Relaxed crystal structures

Mn3Ir13 (R-3m), relaxed in r2SCAN:
{"group": "R-3m", "cell": {"a": 5.43, "c": 26.406}, "sites": [["Mn", "9e", 0.5, 0, 0], ["Ir", "3a", 0, 0, 0], ["Ir", "6c", 0, 0, 0.2525], ["Ir", "18h", 0.1662, 0.8338, 0.0824], ["Ir", "3b", 0, 0, 0.5], ["Ir", "9d", 0.5, 0, 0.5]]}

Mn3Ru4Ir9 (R-3m), relaxed in r2SCAN:
{"group": "R-3m", "cell": {"a": 5.407, "c": 26.361}, "sites": [["Mn", "9e", 0.5, 0, 0], ["Ir", "3a", 0, 0, 0], ["Ir", "6c", 0, 0, 0.2504], ["Ir", "18h", 0.1657, 0.8343, 0.0839], ["Ru", "3b", 0, 0, 0.5], ["Ru", "9d", 0.5, 0, 0.5]]}

Mn3Ir25 (R3), relaxed in r2SCAN:
{"group": "R3", "cell": {"a": 7.182, "c": 26.551}, "sites": [["Mn", "9b", 0.1397, 0.4255, 0], ["Ir", "9b", 0.8581, 0.5713, 0.0001], ["Ir", "3a", 0, 0, 0.0002], ["Ir", "3a", 0, 0, 0.2513], ["Ir", "9b", 0.143, 0.4279, 0.2503], ["Ir", "9b", 0.8577, 0.5716, 0.251], ["Ir", "3a", 0, 0, 0.4993], ["Ir", "9b", 0.142, 0.4291, 0.5001], ["Ir", "9b", 0.8568, 0.5718, 0.5004], ["Ir", "3a", 0, 0, 0.7491], ["Ir", "9b", 0.1438, 0.4287, 0.7496], ["Ir", "9b", 0.8563, 0.5704, 0.7494]]}

Mn3CoIr24 (R-3m), relaxed in r2SCAN:
{"group": "R-3m", "cell": {"a": 5.434, "c": 46.053}, "sites": [["Mn", "9e", 0.5, 0, 0], ["Co", "3a", 0, 0, 0], ["Ir", "6c", 0, 0, 0.2875], ["Ir", "18h", 0.5007, 0.4993, 0.2877], ["Ir", "6c", 0, 0, 0.4274], ["Ir", "18h", 0.5001, 0.4999, 0.428], ["Ir", "6c", 0, 0, 0.1426], ["Ir", "18h", 0.4998, 0.5002, 0.1426]]}

MnIr3 (I4/mmm), relaxed in r2SCAN:
{"group": "I4/mmm", "cell": {"a": 3.817, "c": 7.659}, "sites": [["Mn", "2a", 0, 0, 0], ["Ir", "2b", 0, 0, 0.5], ["Ir", "4d", 0, 0.5, 0.25]]}

Mn3Ir4 (R3), relaxed in r2SCAN:
{"group": "R3", "cell": {"a": 7.165, "c": 6.608}, "sites": [["Mn", "9b", 0.1438, 0.4246, 0], ["Ir", "9b", 0.8551, 0.5713, 0], ["Ir", "3a", 0, 0, -0.0033]]}
